Relaxed structures: Sc6Ru6ZnGa17

A second Zn atom was put on Ga sites at different distances from the first, in Zn-doped ScRuGa3. All runs used one cell of 30 atoms, in which the atoms and the lattice relaxed.

Sc6Ru6ZnGa17 (Fm-3m), relaxed in r2SCAN:
{"group": "Fm-3m", "cell": {"a": 12.419}, "sites": [["Ga", "4a", 0, 0, 0], ["Ga", "32f", 0.135, 0.135, 0.365], ["Ga", "32f", 0.1457, 0.1457, 0.1457], ["Ru", "24d", 0, 0.25, 0.25], ["Sc", "24e", 0, 0, 0.2361], ["Zn", "4b", 0, 0, 0.5]]}

Sc6Ru6ZnGa17 (Fm-3m), relaxed in PBEsol:
{"group": "Fm-3m", "cell": {"a": 12.35}, "sites": [["Ga", "4a", 0, 0, 0], ["Ga", "32f", 0.1342, 0.1342, 0.3658], ["Ga", "32f", 0.1456, 0.1456, 0.1456], ["Ru", "24d", 0, 0.25, 0.25], ["Sc", "24e", 0, 0, 0.2358], ["Zn", "4b", 0, 0, 0.5]]}

Sc3Ru3ZnGa8 (R3m), close pair, relaxed in r2SCAN:
{"group": "R3m", "cell": {"a": 8.778, "c": 21.45}, "sites": [["Ga", "3a", 0, 0, 0.1039], ["Ga", "3a", 0, 0, 0.2493], ["Ga", "3a", 0, 0, 0.3969], ["Ga", "3a", 0, 0, 0.6167], ["Ga", "9b", 0.0211, 0.5106, 0.1285], ["Ga", "9b", 0.0629, 0.5314, 0.6313], ["Ga", "9b", 0.1783, 0.3565, 0.7054], ["Ga", "9b", 0.1951, 0.3902, 0.2008], ["Ru", "9b", 0.0052, 0.5026, 0.2508], ["Ru", "9b", 0.1667, 0.3334, 0.0828], ["Sc", "9b", 0.0239, 0.512, 0.9943], ["Sc", "9b", 0.1774, 0.3549, 0.8388], ["Zn", "3a", 0, 0, 0.7528], ["Zn", "3a", 0, 0, 0.8826]]}

Sc3Ru3ZnGa8 (R3m), close pair, relaxed in PBEsol:
{"group": "R3m", "cell": {"a": 8.73, "c": 21.33}, "sites": [["Ga", "3a", 0, 0, 0.3823], ["Ga", "3a", 0, 0, 0.6034], ["Ga", "3a", 0, 0, 0.7507], ["Ga", "3a", 0, 0, 0.8959], ["Ga", "9b", 0.0207, 0.5104, 0.6276], ["Ga", "9b", 0.0561, 0.528, 0.1324], ["Ga", "9b", 0.1764, 0.3529, 0.2051], ["Ga", "9b", 0.1981, 0.3961, 0.7021], ["Ru", "9b", 0.0001, 0.5001, 0.2506], ["Ru", "9b", 0.1691, 0.3383, 0.0826], ["Sc", "9b", 0.021, 0.5105, 0.4946], ["Sc", "9b", 0.1786, 0.3572, 0.339], ["Zn", "3a", 0, 0, 0.1181], ["Zn", "3a", 0, 0, 0.2473]]}

Sc3Ru3ZnGa8 (R3m), middle pair, relaxed in r2SCAN:
{"group": "R3m", "cell": {"a": 8.788, "c": 21.475}, "sites": [["Ga", "3a", 0, 0, 0.1056], ["Ga", "3a", 0, 0, 0.2511], ["Ga", "3a", 0, 0, 0.6137], ["Ga", "3a", 0, 0, 0.8863], ["Ga", "9b", 0.037, 0.5185, 0.1282], ["Ga", "9b", 0.0504, 0.5252, 0.6317], ["Ga", "9b", 0.1812, 0.3624, 0.7044], ["Ga", "9b", 0.1916, 0.3832, 0.2021], ["Ru", "9b", 0.0001, 0.5, 0.2497], ["Ru", "9b", 0.0046, 0.5023, 0.7503], ["Sc", "9b", 0.0141, 0.5071, 0.9969], ["Sc", "9b", 0.1725, 0.345, 0.8364], ["Zn", "3a", 0, 0, 0.3945], ["Zn", "3a", 0, 0, 0.7501]]}

Sc3Ru3ZnGa8 (R3m), middle pair, relaxed in PBEsol:
{"group": "R3m", "cell": {"a": 8.741, "c": 21.359}, "sites": [["Ga", "3a", 0, 0, 0.1062], ["Ga", "3a", 0, 0, 0.251], ["Ga", "3a", 0, 0, 0.6142], ["Ga", "3a", 0, 0, 0.8856], ["Ga", "9b", 0.0359, 0.518, 0.1281], ["Ga", "9b", 0.0494, 0.5247, 0.6315], ["Ga", "9b", 0.1803, 0.3606, 0.7046], ["Ga", "9b", 0.1907, 0.3814, 0.2023], ["Ru", "9b", 0.0001, 0.5, 0.2497], ["Ru", "9b", 0.0044, 0.5022, 0.7503], ["Sc", "9b", 0.0136, 0.5068, 0.9971], ["Sc", "9b", 0.1721, 0.3442, 0.8362], ["Zn", "3a", 0, 0, 0.3939], ["Zn", "3a", 0, 0, 0.7502]]}

Sc3Ru3ZnGa8 (Pm-3m), far pair, relaxed in r2SCAN:
{"group": "Pm-3m", "cell": {"a": 6.213}, "sites": [["Ga", "8g", 0.2195, 0.2195, 0.2195], ["Ru", "3d", 0, 0, 0.5], ["Sc", "3c", 0, 0.5, 0.5], ["Zn", "1b", 0.5, 0.5, 0.5]]}

Sc3Ru3ZnGa8 (Pm-3m), far pair, relaxed in PBEsol:
{"group": "Pm-3m", "cell": {"a": 6.179}, "sites": [["Ga", "8g", 0.2207, 0.2207, 0.2207], ["Ru", "3d", 0, 0, 0.5], ["Sc", "3c", 0, 0.5, 0.5], ["Zn", "1b", 0.5, 0.5, 0.5]]}
